Relaxed structures: SnSb3

A uniaxial stress strained SnSb3 along [11-20]. Positive strain is tensile. The atoms and the rest of the lattice relaxed, so that the only stress is the imposed one.

SnSb3 (R-3m), -2% uniaxial strain along [11-20], relaxed in r2SCAN (VASP):
{"group": "C2/m", "cell": {"a": 9.224, "b": 8.445, "c": 6.285, "beta": 94.5}, "sites": [["Sb", "4i", 0.2287, 0.5, 0.7612], ["Sb", "8j", 0.0156, 0.2526, 0.7294], ["Sn", "4i", 0.2391, 0, 0.7639]]}

SnSb3 (R-3m), -2% uniaxial strain along [11-20], relaxed in PBEsol (VASP):
{"group": "C2/m", "cell": {"a": 8.894, "b": 8.409, "c": 6.125, "beta": 91.48}, "sites": [["Sb", "4i", 0.2355, 0.5, 0.7526], ["Sb", "8j", 0.0075, 0.2511, 0.7399], ["Sn", "4i", 0.2439, 0, 0.7573]]}

SnSb3 (R-3m), -1% uniaxial strain along [11-20], relaxed in r2SCAN (VASP):
{"group": "C2/m", "cell": {"a": 9.176, "b": 8.531, "c": 6.275, "beta": 94.46}, "sites": [["Sb", "4i", 0.229, 0.5, 0.7609], ["Sb", "8j", 0.0155, 0.2536, 0.7298], ["Sn", "4i", 0.238, 0, 0.7631]]}

SnSb3 (R-3m), -1% uniaxial strain along [11-20], relaxed in PBEsol (VASP):
{"group": "C2/m", "cell": {"a": 8.821, "b": 8.495, "c": 6.129, "beta": 91.54}, "sites": [["Sb", "4i", 0.2375, 0.5, 0.7531], ["Sb", "8j", 0.0072, 0.2525, 0.7394], ["Sn", "4i", 0.2433, 0, 0.7574]]}

SnSb3 (R-3m), +1% uniaxial strain along [11-20], relaxed in r2SCAN (VASP):
{"group": "C2/m", "cell": {"a": 9.048, "b": 8.703, "c": 6.269, "beta": 94.37}, "sites": [["Sb", "4i", 0.231, 0.5, 0.7605], ["Sb", "8j", 0.0152, 0.256, 0.7299], ["Sn", "4i", 0.2367, 0, 0.7624]]}

SnSb3 (R-3m), +1% uniaxial strain along [11-20], relaxed in PBEsol (VASP):
{"group": "C2/m", "cell": {"a": 8.694, "b": 8.666, "c": 6.129, "beta": 91.69}, "sites": [["Sb", "4i", 0.2404, 0.5, 0.7534], ["Sb", "8j", 0.007, 0.255, 0.739], ["Sn", "4i", 0.2416, 0, 0.7575]]}

SnSb3 (R-3m), +2% uniaxial strain along [11-20], relaxed in r2SCAN (VASP):
{"group": "C2/m", "cell": {"a": 8.974, "b": 8.789, "c": 6.27, "beta": 94.31}, "sites": [["Sb", "4i", 0.2324, 0.5, 0.7603], ["Sb", "8j", 0.0149, 0.2574, 0.7299], ["Sn", "4i", 0.2364, 0, 0.7627]]}

SnSb3 (R-3m), +2% uniaxial strain along [11-20], relaxed in PBEsol (VASP):
{"group": "C2/m", "cell": {"a": 8.63, "b": 8.752, "c": 6.126, "beta": 91.71}, "sites": [["Sb", "4i", 0.2417, 0.5, 0.7533], ["Sb", "8j", 0.0069, 0.2559, 0.739], ["Sn", "4i", 0.2408, 0, 0.7573]]}

SnSb3 (R-3m), +2% uniaxial strain along [11-20], other dimensions held, relaxed in r2SCAN (VASP):
{"group": "C2/m", "cell": {"a": 9.117, "b": 8.789, "c": 6.272, "beta": 94.44}, "sites": [["Sb", "4i", 0.2288, 0.5, 0.7602], ["Sb", "8j", 0.0164, 0.2565, 0.7301], ["Sn", "4i", 0.2347, 0, 0.7609]]}

SnSb3 (R-3m), +2% uniaxial strain along [11-20], other dimensions held, relaxed in PBEsol (VASP):
{"group": "C2/m", "cell": {"a": 8.756, "b": 8.752, "c": 6.13, "beta": 91.63}, "sites": [["Sb", "4i", 0.2369, 0.5, 0.7524], ["Sb", "8j", 0.0077, 0.2559, 0.7397], ["Sn", "4i", 0.2385, 0, 0.7571]]}
